Relaxed structures: Hf2Co2Zn

Films of Hf2Co2Zn were cut with (010) or (100) faces. Each has the bulk's composition, and bare surfaces. Indices refer to the conventional cell of the ordered crystal (Immm). The in-plane lattice was held at the bulk's, and all atoms relaxed.

Hf2Co2Zn (Immm), relaxed in PBEsol:
{"group": "Immm", "cell": {"a": 3.983, "b": 5.135, "c": 7.317}, "sites": [["Co", "4g", 0, 0.2766, 0], ["Hf", "4i", 0, 0, 0.2941], ["Zn", "2b", 0, 0.5, 0.5]]}

The (010) surface of Hf2Co2Zn (Immm), 10.3 Å film, relaxed in r2SCAN:
20
Lattice="4.0079 0 0 0 7.3496 0 0 0 22.997" pbc="T T F"
Co 0 0 6.728
Zn 0 3.675 7.611
Hf 2.004 1.522 7.655
Hf 2.004 5.827 7.655
Co 0 0 8.867
Co 2.004 3.675 8.952
Zn 2.004 0 10.241
Hf 0 2.151 10.214
Hf 0 5.198 10.214
Co 2.004 3.675 11.301
Co 0 0 11.696
Hf 2.004 1.523 12.783
Zn 0 3.675 12.756
Hf 2.004 5.826 12.783
Co 0 0 14.045
Co 2.004 3.675 14.13
Hf 0 2.153 15.342
Hf 0 5.197 15.342
Zn 2.004 0 15.386
Co 2.004 3.675 16.269

The (010) surface of Hf2Co2Zn (Immm), 10.3 Å film, relaxed in PBEsol:
20
Lattice="3.9832 0 0 0 7.3172 0 0 0 22.997" pbc="T T F"
Co 0 0 6.751
Zn 0 3.659 7.609
Hf 1.992 1.505 7.684
Hf 1.992 5.812 7.684
Co 0 0 8.893
Co 1.992 3.659 8.963
Hf 0 2.149 10.221
Hf 0 5.169 10.221
Zn 1.992 0 10.253
Co 1.992 3.659 11.305
Co 0 0 11.692
Zn 0 3.659 12.744
Hf 1.992 1.51 12.776
Hf 1.992 5.807 12.776
Co 0 0 14.034
Co 1.992 3.659 14.104
Hf 0 2.153 15.313
Hf 0 5.164 15.313
Zn 1.992 0 15.388
Co 1.992 3.659 16.246

The (100) surface of Hf2Co2Zn (Immm), 8.0 Å film, relaxed in r2SCAN:
20
Lattice="7.3496 0 0 0 5.1682 0 0 0 18.9747" pbc="T T F"
Zn 0 0 6.361
Hf 1.59 2.584 6.621
Hf 5.76 2.584 6.621
Co 3.675 1.125 6.68
Co 3.675 4.043 6.68
Co 0 1.43 8.373
Co 0 3.738 8.373
Hf 2.16 0 8.503
Hf 5.19 0 8.503
Zn 3.675 2.584 8.586
Zn 0 0 10.389
Hf 1.515 2.584 10.472
Hf 5.835 2.584 10.472
Co 3.675 1.154 10.602
Co 3.675 4.014 10.602
Co 0 1.459 12.295
Co 0 3.709 12.295
Hf 2.085 0 12.353
Hf 5.264 0 12.353
Zn 3.675 2.584 12.614

The (100) surface of Hf2Co2Zn (Immm), 8.0 Å film, relaxed in PBEsol:
20
Lattice="7.3172 0 0 0 5.1347 0 0 0 18.9747" pbc="T T F"
Zn 0 0 6.362
Hf 1.578 2.567 6.643
Hf 5.74 2.567 6.643
Co 3.659 1.124 6.688
Co 3.659 4.01 6.688
Co 0 1.416 8.382
Co 0 3.719 8.382
Hf 2.154 0 8.512
Hf 5.163 0 8.512
Zn 3.659 2.567 8.591
Zn 0 0 10.383
Hf 1.504 2.567 10.463
Hf 5.813 2.567 10.463
Co 3.659 1.152 10.593
Co 3.659 3.983 10.593
Hf 2.081 0 12.332
Hf 5.236 0 12.332
Co 0 1.443 12.287
Co 0 3.692 12.287
Zn 3.659 2.567 12.613
